Relaxed structures from a DFT study of these cases:
- rutile TiO2 with 2 Al for Ti and 1 O vacancy in 16 formula units; lowest arrangement found, stress-free
- anatase TiO2 with 2 Al for Ti and 1 O vacancy in 16 formula units; lowest arrangement found, stress-free
- α-PbO2-type TiO2 with 2 Al for Ti and 1 O vacancy in 16 formula units; lowest arrangement found, stress-free
- brookite TiO2 with 2 Al for Ti and 1 O vacancy in 16 formula units; lowest arrangement found, stress-free
- corundum Al2O3; stress-free

They can include metastable forms, forms that only their symmetry keeps from distorting, and reference structures, such as a clean host or a free molecule. Many lattices were held, and may come from another functional. Learned potentials proposed many of the starting structures, and made any amorphous part.

A crystal, started in the rutile structure (Al2Ti14O31), loosely relaxed in PBEsol with the lattice free:
{"group": "Cm", "cell": {"a": 11.744, "b": 12.829, "c": 8.757, "beta": 131.83}, "sites": [["Al", "2a", 0.0899, 0.5, 0.9589], ["Al", "2a", 0.3792, 0, 0.0062], ["O", "2a", 0.0884, 0, 0.1868], ["O", "2a", 0.0933, 0.5, 0.1798], ["O", "2a", 0.1561, 0.5, 0.8177], ["O", "2a", 0.1649, 0, 0.824], ["O", "2a", 0.3592, 0, 0.2051], ["O", "2a", 0.3859, 0, 0.793], ["O", "2a", 0.411, 0.5, 0.796], ["O", "4b", 0.0982, 0.2498, 0.697], ["O", "4b", 0.114, 0.0965, 0.4896], ["O", "4b", 0.1285, 0.3547, 0.0028], ["O", "4b", 0.1299, 0.4032, 0.5045], ["O", "4b", 0.1299, 0.1534, 0.0067], ["O", "4b", 0.1534, 0.2506, 0.3064], ["O", "4b", 0.3491, 0.2493, 0.697], ["O", "4b", 0.3735, 0.4034, 0.4873], ["O", "4b", 0.374, 0.0969, 0.4995], ["O", "4b", 0.3767, 0.1504, 0.0024], ["O", "4b", 0.3774, 0.3499, 0.0027], ["O", "4b", 0.4041, 0.248, 0.3064], ["Ti", "2a", 0.0066, 0.5, 0.5105], ["Ti", "2a", 0.0257, 0, 0.5543], ["Ti", "2a", 0.1492, 0, 0.0386], ["Ti", "2a", 0.2332, 0.5, 0.4587], ["Ti", "2a", 0.2496, 0, 0.5075], ["Ti", "2a", 0.3698, 0.5, 0.9533], ["Ti", "4b", 0.1209, 0.2504, 0.4999], ["Ti", "4b", 0.2459, 0.2524, 0.0022], ["Ti", "4b", 0.3718, 0.2492, 0.5011], ["Ti", "4b", 0.4955, 0.2444, 0.002]]}

A crystal, started in the rutile structure (Al2Ti14O31), relaxed in PBEsol with the lattice free:
{"group": "Cm", "cell": {"a": 11.732, "b": 12.827, "c": 8.785, "beta": 131.88}, "sites": [["Al", "2a", 0.1243, 0, 0.4899], ["Al", "2a", 0.3672, 0, 0.4899], ["O", "2a", 0.0906, 0.5, 0.7061], ["O", "2a", 0.1176, 0, 0.7063], ["O", "2a", 0.1509, 0, 0.2998], ["O", "2a", 0.3382, 0, 0.6745], ["O", "2a", 0.3417, 0.5, 0.6812], ["O", "2a", 0.4073, 0, 0.3156], ["O", "2a", 0.4102, 0.5, 0.3152], ["O", "4b", 0.0965, 0.2468, 0.1918], ["O", "4b", 0.124, 0.3509, 0.4943], ["O", "4b", 0.1241, 0.1505, 0.4957], ["O", "4b", 0.1264, 0.0967, 0.9966], ["O", "4b", 0.1264, 0.4035, 0.012], ["O", "4b", 0.1513, 0.2499, 0.8013], ["O", "4b", 0.3468, 0.2501, 0.1921], ["O", "4b", 0.3719, 0.4033, 0.9963], ["O", "4b", 0.3727, 0.3512, 0.4935], ["O", "4b", 0.3736, 0.1509, 0.4957], ["O", "4b", 0.3872, 0.0966, 0.0119], ["O", "4b", 0.4014, 0.2494, 0.8014], ["Ti", "2a", 0.0107, 0, 0.0201], ["Ti", "2a", 0.1325, 0.5, 0.5488], ["Ti", "2a", 0.2627, 0.5, 0.0337], ["Ti", "2a", 0.2722, 0, 0.0336], ["Ti", "2a", 0.4184, 0.5, 0.5492], ["Ti", "2a", 0.4728, 0, 0.9444], ["Ti", "4b", 0.1193, 0.2481, 0.9963], ["Ti", "4b", 0.2427, 0.2455, 0.4945], ["Ti", "4b", 0.37, 0.2518, 0.9969], ["Ti", "4b", 0.4928, 0.2499, 0.4951]]}

A crystal, started in the rutile structure (Al2Ti14O31), relaxed in r2SCAN+rVV10 with the lattice free:
{"group": "Fmm2", "cell": {"a": 11.763, "b": 12.798, "c": 13.044}, "sites": [["Al", "8d", 0.1212, 0, 0.754], ["O", "4a", 0, 0, 0.158], ["O", "4a", 0, 0, 0.6618], ["O", "4a", 0, 0, 0.8489], ["O", "8b", 0.25, 0.25, 0.0986], ["O", "8b", 0.25, 0.25, 0.4033], ["O", "8c", 0, 0.2461, 0.9034], ["O", "8c", 0, 0.2491, 0.5985], ["O", "8d", 0.2363, 0, 0.6463], ["O", "8d", 0.2472, 0, 0.8414], ["O", "16e", 0.1195, 0.0966, 0.4926], ["O", "16e", 0.1245, 0.149, 0.2526], ["O", "16e", 0.1248, 0.1505, 0.7512], ["O", "16e", 0.1271, 0.0968, 0.0013], ["Ti", "4a", 0, 0, 0.5267], ["Ti", "4a", 0, 0, 0.9892], ["Ti", "8b", 0.25, 0.25, 0.2523], ["Ti", "8c", 0, 0.2447, 0.7525], ["Ti", "8d", 0.1427, 0, 0.2247], ["Ti", "8d", 0.2453, 0, 0.4823], ["Ti", "16e", 0.1248, 0.2482, 0.0013]]}

A crystal, started in the rutile structure (Al2Ti14O31), relaxed in LDA with the lattice free:
{"group": "Fmm2", "cell": {"a": 11.649, "b": 12.712, "c": 12.948}, "sites": [["Al", "8d", 0.1213, 0, 0.7543], ["O", "4a", 0, 0, 0.1577], ["O", "4a", 0, 0, 0.6617], ["O", "4a", 0, 0, 0.8497], ["O", "8b", 0.25, 0.25, 0.0988], ["O", "8b", 0.25, 0.25, 0.4031], ["O", "8c", 0, 0.2465, 0.9033], ["O", "8c", 0, 0.2494, 0.5988], ["O", "8d", 0.2359, 0, 0.6455], ["O", "8d", 0.2486, 0, 0.8415], ["O", "16e", 0.1195, 0.0969, 0.4929], ["O", "16e", 0.1244, 0.1489, 0.2523], ["O", "16e", 0.1249, 0.1506, 0.7514], ["O", "16e", 0.1273, 0.0969, 0.0014], ["Ti", "4a", 0, 0, 0.5263], ["Ti", "4a", 0, 0, 0.9904], ["Ti", "8b", 0.25, 0.25, 0.2517], ["Ti", "8c", 0, 0.2453, 0.7519], ["Ti", "8d", 0.143, 0, 0.2247], ["Ti", "8d", 0.2456, 0, 0.4831], ["Ti", "16e", 0.1248, 0.2485, 0.0009]]}

A crystal, started in the columbite structure (2 Al, 31 O and 14 Ti atoms), loosely relaxed in PBEsol with the lattice free:
47
Lattice="4.5573 5.4901 0.0208 4.4944 -5.4381 0.0139 -0.0375 -0.0061 -9.7514" pbc="T T T"
O 3.269 -3.375 -9.458
O 3.476 -0.62 -9.333
O 7.997 -0.618 -9.347
O 3.299 2.085 -9.343
Ti 4.464 -4.451 -8.58
Ti 2.202 -1.753 -8.531
Ti 6.823 -1.77 -8.402
Ti 4.437 0.986 -8.379
O 5.714 -3.36 -7.683
O 0.985 -0.68 -7.731
O 5.751 2.116 -7.703
O 5.51 -0.621 -7.647
O 3.263 -2.109 -6.93
O 7.988 0.653 -6.921
O 3.301 3.395 -6.895
O 3.444 0.632 -6.845
Ti 6.765 1.758 -6.113
Al 4.479 4.669 -6.139
Ti 4.454 -0.97 -6.05
Ti 2.175 1.798 -6.027
O 5.649 3.417 -5.351
O 0.982 0.609 -5.302
O 5.711 -2.081 -5.221
O 5.536 0.659 -5.222
O 3.211 -3.326 -4.475
O 7.984 -0.607 -4.495
O 3.448 -0.665 -4.424
O 3.282 2.077 -4.425
Ti 2.026 -1.798 -3.916
Ti 6.834 -1.731 -3.658
Ti 4.43 -4.496 -3.593
Ti 4.558 0.976 -3.589
O 1.004 -0.641 -2.857
O 5.681 -3.35 -2.787
O 5.53 -0.645 -2.778
O 5.838 2.133 -2.773
O 3.496 0.601 -1.997
O 7.987 0.761 -2.011
O 3.336 3.385 -2.041
Ti 2.24 1.813 -1.221
Ti 4.554 4.533 -1.199
Al 6.726 1.801 -1.129
Ti 4.758 -0.68 -1.023
O 5.906 3.397 -0.501
O 5.767 -2.074 -0.374
O 1.067 0.619 -0.402
O 5.629 0.677 -0.277

A crystal, started in the columbite structure (2 Al, 31 O and 14 Ti atoms), loosely relaxed in PBEsol with the lattice free:
47
Lattice="4.4815 5.4362 -0.0089 4.5654 -5.5057 -0.0268 0.0386 -0.0161 -9.7556" pbc="T T T"
O 3.355 -3.393 -9.492
O 3.515 -0.664 -9.341
O 3.324 2.115 -9.309
O 8.188 -0.7 -9.229
Al 2.49 -2.048 -8.67
Ti 4.489 -4.433 -8.624
Ti 4.597 0.926 -8.574
Ti 6.822 -1.812 -8.491
O 5.787 2.18 -7.774
O 5.804 -3.43 -7.709
O 5.611 -0.631 -7.691
O 3.297 -2.03 -7.012
O 8.081 0.598 -6.944
O 3.476 0.653 -6.923
O 3.292 3.413 -6.857
Ti 4.506 -0.951 -6.103
Ti 2.27 1.762 -6.058
Ti 6.783 1.792 -6.119
Ti 4.344 4.554 -5.811
O 5.74 -2.096 -5.257
O 1.009 0.627 -5.287
O 5.556 0.674 -5.299
O 5.717 3.387 -5.292
O 3.321 -3.348 -4.507
O 3.484 -0.628 -4.495
O 7.936 -0.653 -4.389
O 3.273 2.114 -4.447
Ti 4.52 0.982 -3.651
Ti 6.641 -1.872 -3.571
Ti 2.266 -1.736 -3.63
Ti 4.438 -4.495 -3.511
O 5.76 -3.382 -2.778
O 1.011 -0.587 -2.8
O 5.526 -0.639 -2.833
O 5.729 2.09 -2.836
O 3.294 -2.074 -2.05
O 3.461 0.674 -2.034
O 7.971 0.654 -2.011
O 3.256 3.409 -1.976
Al 6.715 1.87 -1.287
Ti 4.549 4.5 -1.155
Ti 4.505 -0.913 -1.137
Ti 2.314 1.813 -1.138
O 5.776 -2.074 -0.352
O 5.539 0.674 -0.403
O 5.771 3.383 -0.382
O 1.055 0.663 -0.292

A crystal, started in the columbite structure (2 Al, 31 O and 14 Ti atoms), loosely relaxed in PBEsol with the lattice free:
47
Lattice="4.4851 5.4316 -0.0065 4.563 -5.4961 -0.0266 0.0357 -0.0179 -9.7499" pbc="T T T"
O 8.03 -0.697 -9.439
O 3.301 2.072 -9.414
O 3.328 -3.386 -9.331
O 3.415 -0.69 -9.255
Ti 4.57 -4.633 -8.603
Ti 6.787 -1.807 -8.6
Al 2.233 -1.919 -8.472
Ti 4.511 0.98 -8.5
O 5.77 -3.392 -7.796
O 1.049 -0.651 -7.719
O 5.593 -0.664 -7.73
O 5.755 2.075 -7.697
O 8.037 0.588 -6.958
O 3.282 3.346 -6.982
O 3.319 -2.093 -6.909
O 3.519 0.614 -6.914
Ti 2.203 1.742 -6.237
Ti 4.606 -1.043 -6.103
Ti 6.855 1.73 -6.101
Ti 4.54 4.471 -6.135
O 5.849 -2.119 -5.288
O 1.062 0.641 -5.278
O 5.766 3.345 -5.252
O 5.614 0.591 -5.228
O 3.355 2.07 -4.619
O 3.357 -3.381 -4.49
O 8.045 -0.712 -4.511
O 3.655 -0.696 -4.376
Al 7.02 -2.097 -3.842
Ti 4.47 0.998 -3.764
Ti 4.518 -4.615 -3.698
Ti 2.298 -1.807 -3.647
O 5.829 -3.344 -2.952
O 1.088 -0.647 -2.824
O 5.762 1.999 -2.835
O 3.259 3.392 -2.153
O 3.561 0.58 -2.076
O 7.982 0.593 -2.091
O 3.323 -2.113 -2.023
Ti 2.232 1.802 -1.3
Ti 6.797 1.727 -1.197
Ti 4.529 4.42 -1.235
Ti 4.318 -0.947 -0.96
O 5.748 -2.099 -0.484
O 1.017 0.667 -0.452
O 5.503 0.574 -0.411
O 5.716 3.34 -0.371

A crystal, started in the columbite structure (2 Al, 31 O and 14 Ti atoms), relaxed in PBEsol with the lattice free:
47
Lattice="4.5757 5.5173 -0.0295 4.4792 -5.4374 -0.0091 0.0418 0.0184 -9.7369" pbc="T T T"
O 3.313 -3.344 -9.402
O 3.534 -0.585 -9.365
O 8.053 -0.563 -9.381
O 3.372 2.127 -9.313
Ti 2.289 -1.718 -8.595
Ti 4.487 -4.468 -8.471
Ti 6.858 -1.659 -8.465
Ti 4.669 1.045 -8.471
O 5.792 -3.328 -7.697
O 1.062 -0.62 -7.708
O 5.884 2.144 -7.695
O 5.614 -0.577 -7.632
O 3.37 -2.031 -7.038
O 8.059 0.75 -6.936
O 3.4 3.405 -6.902
O 3.67 0.691 -6.793
Al 7.076 2.173 -6.264
Al 4.465 -0.943 -6.195
Ti 2.312 1.808 -6.1
Ti 4.593 4.601 -6.099
O 5.855 3.373 -5.365
O 5.757 -1.95 -5.304
O 1.099 0.652 -5.257
O 3.263 -3.389 -4.561
O 3.607 -0.589 -4.536
O 8.011 -0.562 -4.528
O 3.327 2.124 -4.46
Ti 4.497 -4.455 -3.673
Ti 2.313 -1.73 -3.732
Ti 6.746 -1.726 -3.737
Ti 4.391 0.976 -3.45
O 1.05 -0.661 -2.875
O 5.543 -0.555 -2.859
O 5.771 2.113 -2.914
O 5.715 -3.317 -2.828
O 3.3 -2.065 -2.097
O 8.036 0.715 -2.101
O 3.326 3.415 -2.051
O 3.446 0.672 -1.983
Ti 6.764 1.828 -1.273
Ti 4.522 4.56 -1.297
Ti 4.494 -0.951 -1.202
Ti 2.178 1.868 -1.107
O 5.784 3.418 -0.471
O 5.737 -2.035 -0.364
O 1.037 0.655 -0.393
O 5.581 0.678 -0.402

A crystal, started in the columbite structure (2 Al, 31 O and 14 Ti atoms), loosely relaxed in r2SCAN+rVV10 with the lattice free:
47
Lattice="4.5675 5.5146 -0.0304 4.4758 -5.4386 -0.0094 0.043 0.0188 -9.7423" pbc="T T T"
O 3.317 -3.336 -9.407
O 3.529 -0.582 -9.369
O 8.04 -0.56 -9.386
O 3.372 2.131 -9.321
Ti 2.29 -1.719 -8.592
Ti 4.482 -4.47 -8.477
Ti 6.845 -1.661 -8.473
Ti 4.664 1.043 -8.47
O 5.785 -3.329 -7.703
O 1.068 -0.615 -7.707
O 5.879 2.144 -7.693
O 5.607 -0.578 -7.629
O 3.369 -2.033 -7.031
O 8.044 0.75 -6.94
O 3.397 3.401 -6.913
O 3.667 0.684 -6.796
Al 7.069 2.168 -6.268
Al 4.461 -0.945 -6.198
Ti 2.307 1.805 -6.105
Ti 4.584 4.596 -6.103
O 5.844 3.362 -5.371
O 5.743 -1.953 -5.31
O 1.101 0.648 -5.257
O 3.26 -3.387 -4.57
O 3.604 -0.588 -4.546
O 7.996 -0.561 -4.534
O 3.328 2.13 -4.471
Ti 4.49 -4.455 -3.676
Ti 2.309 -1.735 -3.737
Ti 6.733 -1.725 -3.74
Ti 4.385 0.976 -3.464
O 1.051 -0.658 -2.877
O 5.543 -0.552 -2.858
O 5.761 2.114 -2.914
O 5.706 -3.315 -2.833
O 3.299 -2.069 -2.099
O 8.023 0.708 -2.104
O 3.324 3.408 -2.056
O 3.439 0.666 -1.996
Ti 6.757 1.825 -1.273
Ti 4.519 4.554 -1.298
Ti 4.489 -0.951 -1.202
Ti 2.18 1.862 -1.111
O 5.772 3.412 -0.464
O 5.727 -2.043 -0.366
O 1.041 0.65 -0.392
O 5.576 0.673 -0.401

A crystal, started in the columbite structure (2 Al, 31 O and 14 Ti atoms), loosely relaxed in LDA with the lattice free:
47
Lattice="4.5322 5.4558 -0.0283 4.4508 -5.3885 -0.0064 0.0375 0.0196 -9.6676" pbc="T T T"
O 3.288 -3.309 -9.338
O 3.505 -0.575 -9.289
O 7.986 -0.562 -9.311
O 3.338 2.107 -9.247
Ti 2.268 -1.711 -8.527
Ti 4.452 -4.431 -8.413
Ti 6.799 -1.654 -8.4
Ti 4.619 1.024 -8.412
O 1.05 -0.611 -7.653
O 5.746 -3.296 -7.645
O 5.568 -0.573 -7.572
O 5.834 2.121 -7.645
O 3.345 -2.016 -6.986
O 7.986 0.726 -6.881
O 3.365 3.362 -6.85
O 3.635 0.68 -6.743
Al 7.008 2.135 -6.216
Al 4.433 -0.936 -6.145
Ti 2.29 1.798 -6.058
Ti 4.552 4.555 -6.054
O 5.713 -1.941 -5.265
O 5.799 3.323 -5.327
O 1.088 0.639 -5.22
O 3.24 -3.358 -4.529
O 3.585 -0.585 -4.501
O 7.95 -0.565 -4.487
O 3.294 2.101 -4.427
Ti 2.291 -1.724 -3.703
Ti 6.694 -1.721 -3.698
Ti 4.464 -4.422 -3.647
Ti 4.353 0.957 -3.429
O 1.042 -0.652 -2.853
O 5.725 2.093 -2.9
O 5.673 -3.287 -2.805
O 5.5 -0.553 -2.832
O 3.273 -2.053 -2.08
O 7.969 0.695 -2.084
O 3.415 0.656 -1.966
O 3.292 3.371 -2.033
Ti 6.712 1.809 -1.267
Ti 4.489 4.518 -1.281
Ti 4.462 -0.94 -1.187
Ti 2.165 1.855 -1.107
O 5.733 3.375 -0.467
O 5.694 -2.021 -0.354
O 1.025 0.644 -0.392
O 5.533 0.662 -0.4

A crystal, started in the brookite structure (2 Al, 31 O and 14 Ti atoms), loosely relaxed in PBEsol with the lattice free:
47
Lattice="0.0417 5.4592 5.1325 0.0088 5.405 -5.075 -9.1508 -0.0425 -0.0294" pbc="T T T"
O -9.001 5.937 -4.438
Ti -1.251 4.862 -4.237
O -4.496 6.17 -3.438
Ti -5.792 4.825 -3.274
O -2.456 7.415 -2.771
O -2.099 4.804 -2.641
O -7.05 5.981 -2.392
O -6.655 3.265 -2.342
Ti -1.296 8.481 -1.974
Ti -1.101 3.145 -1.767
Ti -3.5 5.868 -1.789
O -8.999 1.798 -1.6
O -4.683 4.548 -1.56
O -9.016 7.29 -1.61
O -4.504 1.884 -0.969
O -0.054 4.583 -0.902
O -4.416 7.34 -0.927
Al -5.768 3.291 -0.662
Ti -7.959 5.896 -0.675
Ti -5.691 8.683 -0.654
Al -7.717 0.751 -0.647
O -2.498 0.549 -0.194
O -2.106 3.295 -0.159
O -2.415 6.047 -0.157
O -1.891 8.813 -0.192
O -6.973 2.146 0.209
O -6.649 4.803 0.162
O -6.969 7.511 0.205
O -6.633 10.245 0.186
Ti -3.491 2.186 0.62
Ti -1.144 4.924 0.738
Ti -3.29 7.606 0.728
O -4.687 3.502 0.936
O -9.01 6.183 0.944
O -4.573 8.958 0.943
O -0.088 3.489 1.636
O -4.427 6.271 1.59
O -0.046 8.924 1.678
Ti -5.722 4.965 1.84
Ti -7.846 2.211 1.886
Ti -7.844 7.618 1.888
O -2.385 7.538 2.38
O -1.995 4.82 2.455
O -6.677 3.327 2.746
O -6.992 6.002 2.791
Ti -3.385 6.012 3.311
O -4.621 4.614 3.444

A crystal, started in the brookite structure (2 Al, 31 O and 14 Ti atoms), loosely relaxed in PBEsol with the lattice free:
47
Lattice="-0.0194 5.4143 5.0796 -0.0553 5.4649 -5.1332 -9.1524 0.0629 -0.0321" pbc="T T T"
Ti -1.393 5.137 -4.628
O -9.108 6.342 -4.259
O -4.537 6.28 -3.58
Al -5.798 4.914 -3.282
O -2.003 4.823 -2.862
O -2.522 7.583 -2.815
O -6.723 3.412 -2.512
O -7.059 6.13 -2.46
O -9.083 2.292 -1.984
Ti -1.216 8.717 -1.979
Ti -3.426 6.019 -1.916
Ti -1.323 3.323 -1.75
O -4.702 4.693 -1.713
O -9.112 7.454 -1.713
O -4.55 1.964 -1.004
O -0.157 4.723 -0.986
O -4.523 7.395 -1.036
Ti -5.81 3.325 -0.871
Ti -7.964 6.07 -0.832
Ti -5.814 8.694 -0.76
O -2.492 0.744 -0.305
O -2.495 6.093 -0.267
O -2.155 3.349 -0.154
O -2.104 8.823 -0.219
O -7.096 2.197 0.087
O -6.735 4.899 0.098
O -7.094 7.632 0.14
O -6.736 10.332 0.147
Ti -3.442 7.732 0.626
Ti -3.566 2.188 0.707
Ti -1.162 5.041 0.68
O -4.719 9.042 0.836
O -4.739 3.579 0.874
O -9.064 6.389 0.886
O -4.55 6.281 1.499
O -0.091 3.567 1.581
Ti -7.97 2.241 1.789
Ti -5.817 4.899 1.759
Al -7.809 7.473 1.837
O -2.142 4.875 2.327
O -2.565 7.626 2.277
O -6.71 3.374 2.694
O -7.063 6.066 2.705
Ti -3.504 6.002 3.07
O -4.702 4.666 3.42
O -0.114 4.646 4.147
Ti -7.858 5.925 4.435

A crystal, started in the brookite structure (2 Al, 31 O and 14 Ti atoms), loosely relaxed in PBEsol with the lattice free:
47
Lattice="-0.0316 5.4259 5.074 -0.0762 5.4818 -5.1335 -9.1748 0.0907 -0.0399" pbc="T T T"
Al -1.354 5.037 -4.539
O -9.137 6.301 -4.199
O -4.505 6.287 -3.509
Ti -5.704 4.947 -3.171
O -2.09 4.916 -2.84
O -2.516 7.622 -2.765
O -6.619 3.317 -2.357
O -7.083 6.069 -2.412
Al -1.402 3.504 -1.931
Ti -3.339 6.017 -1.891
Ti -1.2 8.697 -1.823
O -4.645 4.672 -1.597
O -9.146 7.411 -1.636
O -0.151 4.572 -0.962
O -4.474 7.387 -0.989
O -4.507 1.926 -0.9
Ti -8.029 5.916 -0.772
Ti -5.736 8.682 -0.804
Ti -5.776 3.245 -0.693
O -2.453 0.677 -0.207
O -2.132 3.347 -0.243
O -2.463 6.073 -0.198
O -2.124 8.833 -0.117
O -7.114 2.113 0.132
O -7.065 7.577 0.07
O -6.733 4.844 0.176
O -6.759 10.196 0.214
Ti -3.351 2.236 0.68
Ti -1.218 4.885 0.714
Ti -3.411 7.682 0.718
O -9.051 6.216 0.901
O -4.697 8.998 0.891
O -4.684 3.565 0.961
O -4.55 6.273 1.593
O -0.099 3.475 1.653
Ti -7.866 7.58 1.724
Ti -8.061 2.184 1.843
Ti -5.769 4.886 1.833
O -0.086 8.504 2.048
O -2.142 4.824 2.371
O -2.531 7.599 2.389
O -6.698 3.33 2.722
O -7.211 6.102 2.797
Ti -3.391 6.009 3.216
O -4.71 4.669 3.494
O -0.146 4.635 4.201
Ti -7.845 5.8 4.56

A crystal, started in the brookite structure (2 Al, 31 O and 14 Ti atoms), loosely relaxed in PBEsol with the lattice free:
47
Lattice="-0.0513 5.4501 5.1267 -0.0236 5.4342 -5.1098 -9.1671 0.0631 0.0248" pbc="T T T"
Ti -1.219 4.787 -4.402
O -9.099 6.236 -4.128
O -4.443 6.325 -3.504
Ti -5.683 5.038 -3.257
O -2.109 4.791 -2.725
O -2.457 7.534 -2.736
O -6.689 3.345 -2.417
O -7.047 6.098 -2.341
Al -1.224 8.673 -1.878
Ti -1.183 3.208 -1.775
Ti -3.316 6.036 -1.818
O -9.082 1.929 -1.587
O -4.688 4.715 -1.631
O -9.116 7.373 -1.551
O -0.06 4.583 -0.907
O -4.494 7.366 -0.882
Ti -5.833 3.328 -0.794
Ti -8.072 6.167 -0.749
O -4.442 2.248 -0.554
Ti -5.761 8.704 -0.632
O -2.436 0.543 -0.205
O -2.122 8.708 -0.204
O -2.08 3.27 -0.127
O -2.461 6.01 -0.137
O -7.092 2.172 0.215
O -7.053 7.559 0.232
O -6.736 10.301 0.21
O -6.451 4.745 0.326
Al -3.142 1.956 0.691
Ti -1.123 4.824 0.691
Ti -3.403 7.669 0.716
O -9.053 6.255 1.004
O -4.674 9.022 0.967
O -0.147 8.935 1.636
O -0.098 3.49 1.682
O -4.483 6.266 1.685
Ti -7.951 2.257 1.842
Ti -8.078 7.688 1.893
Ti -5.911 5.099 2.054
O -2.119 4.757 2.41
O -2.508 7.54 2.429
O -6.629 3.359 2.744
O -7.091 6.165 2.85
Ti -3.296 5.883 3.189
O -4.682 4.657 3.516
O -0.123 4.561 4.166
Ti -8.097 5.945 4.542

A crystal, started in the brookite structure (2 Al, 31 O and 14 Ti atoms), relaxed in PBEsol with the lattice free:
47
Lattice="0.0032 5.4146 5.0898 0.0331 5.4501 -5.1275 -9.1396 -0.0306 0.0267" pbc="T T T"
Ti -1.159 4.956 -4.446
O -9.012 6.255 -4.229
Al -5.928 4.668 -3.199
O -2.045 4.904 -2.8
O -2.585 7.503 -2.836
O -6.99 6.021 -2.443
O -6.663 3.263 -2.349
Ti -1.022 3.313 -1.952
O -4.651 4.865 -1.889
Ti -1.171 8.746 -1.934
Ti -3.242 5.995 -1.721
O -9.044 7.345 -1.683
O -9.02 1.9 -1.609
O -0.049 4.67 -0.97
O -4.415 7.395 -0.964
O -4.428 1.954 -0.932
Ti -7.901 5.96 -0.805
Ti -5.798 3.208 -0.688
Ti -5.704 8.704 -0.749
O -2.094 8.804 -0.268
O -2.499 0.654 -0.164
O -2.058 3.484 -0.239
O -2.379 6.062 -0.148
O -6.613 4.845 0.131
O -6.999 7.549 0.124
O -7.001 2.104 0.172
O -6.622 10.276 0.196
Ti -3.217 2.386 0.521
Al -1.096 4.904 0.646
Ti -3.375 7.715 0.723
O -4.636 3.542 0.915
O -9.009 6.218 0.924
O -4.65 9.023 0.923
O -0.103 3.545 1.542
O -0.04 8.978 1.537
O -4.454 6.283 1.59
Ti -7.985 2.199 1.848
Ti -5.697 4.908 1.817
Ti -7.977 7.461 1.761
O -2.075 4.842 2.287
O -2.427 7.592 2.352
O -6.669 3.32 2.715
O -7.006 5.996 2.723
Ti -3.327 5.942 3.17
O -4.63 4.639 3.458
O -0.084 4.603 4.101
Ti -7.92 5.872 4.403

A crystal, started in the brookite structure (2 Al, 31 O and 14 Ti atoms), loosely relaxed in r2SCAN+rVV10 with the lattice free:
47
Lattice="0.0035 5.4132 5.0942 0.0268 5.4428 -5.1256 -9.1301 -0.0256 0.0209" pbc="T T T"
Ti -1.162 4.95 -4.443
O -9.011 6.257 -4.232
Al -5.924 4.67 -3.203
O -2.057 4.889 -2.796
O -2.588 7.49 -2.831
O -6.665 3.273 -2.363
O -6.974 6.025 -2.45
Ti -1.03 3.311 -1.941
O -4.66 4.838 -1.877
Ti -1.167 8.74 -1.933
Ti -3.248 5.981 -1.713
O -9.041 7.336 -1.692
O -9.022 1.894 -1.619
O -0.053 4.661 -0.963
O -4.422 7.381 -0.955
O -4.43 1.947 -0.931
Ti -7.898 5.959 -0.809
Ti -5.783 3.221 -0.709
Ti -5.703 8.702 -0.743
O -2.099 8.801 -0.264
O -2.494 0.655 -0.167
O -2.058 3.483 -0.228
O -2.374 6.057 -0.148
O -6.616 4.842 0.131
O -6.995 7.543 0.122
O -6.994 2.112 0.16
O -6.62 10.271 0.204
Ti -3.217 2.381 0.528
Al -1.095 4.902 0.649
Ti -3.373 7.717 0.725
O -4.631 3.546 0.909
O -9.008 6.22 0.916
O -4.646 9.032 0.925
O -0.1 3.551 1.543
O -0.044 8.977 1.549
O -4.453 6.285 1.593
Ti -7.967 2.206 1.835
Ti -5.696 4.909 1.814
Ti -7.977 7.464 1.761
O -2.072 4.839 2.282
O -2.427 7.586 2.357
O -6.665 3.329 2.716
O -6.997 6.004 2.723
Ti -3.321 5.938 3.171
O -4.622 4.632 3.454
O -0.078 4.598 4.11
Ti -7.906 5.881 4.403

A crystal, started in the brookite structure (2 Al, 31 O and 14 Ti atoms), loosely relaxed in LDA with the lattice free:
47
Lattice="0.0047 5.3629 5.0506 0.0245 5.3975 -5.0873 -9.0605 -0.0247 0.0177" pbc="T T T"
Ti -1.153 4.897 -4.418
O -8.942 6.2 -4.199
Al -5.882 4.63 -3.185
O -2.047 4.853 -2.774
O -2.57 7.425 -2.804
O -6.919 5.978 -2.439
O -6.619 3.233 -2.346
Ti -1.027 3.288 -1.934
Ti -1.169 8.654 -1.926
O -4.633 4.776 -1.838
Ti -3.227 5.924 -1.695
O -8.968 7.276 -1.679
O -8.949 1.885 -1.605
O -0.052 4.625 -0.967
O -4.385 7.316 -0.957
O -4.389 1.936 -0.932
Ti -7.84 5.922 -0.806
Ti -5.661 8.636 -0.751
Ti -5.725 3.212 -0.708
O -2.083 8.716 -0.266
O -2.479 0.644 -0.16
O -2.045 3.451 -0.235
O -2.359 6.003 -0.143
O -6.942 2.102 0.149
O -6.559 4.811 0.124
O -6.945 7.488 0.112
O -6.57 10.185 0.183
Ti -3.191 2.352 0.524
Al -1.085 4.853 0.644
Ti -3.353 7.642 0.715
O -4.597 3.507 0.91
O -8.933 6.163 0.905
O -4.611 8.952 0.915
O -0.103 3.51 1.526
O -0.045 8.897 1.523
O -4.417 6.229 1.573
Ti -7.908 7.402 1.744
Ti -7.902 2.178 1.808
Ti -5.655 4.861 1.795
O -2.058 4.795 2.266
O -2.407 7.519 2.335
O -6.611 3.298 2.685
O -6.946 5.946 2.691
Ti -3.296 5.891 3.144
O -4.589 4.595 3.431
O -0.085 4.56 4.067
Ti -7.851 5.837 4.356
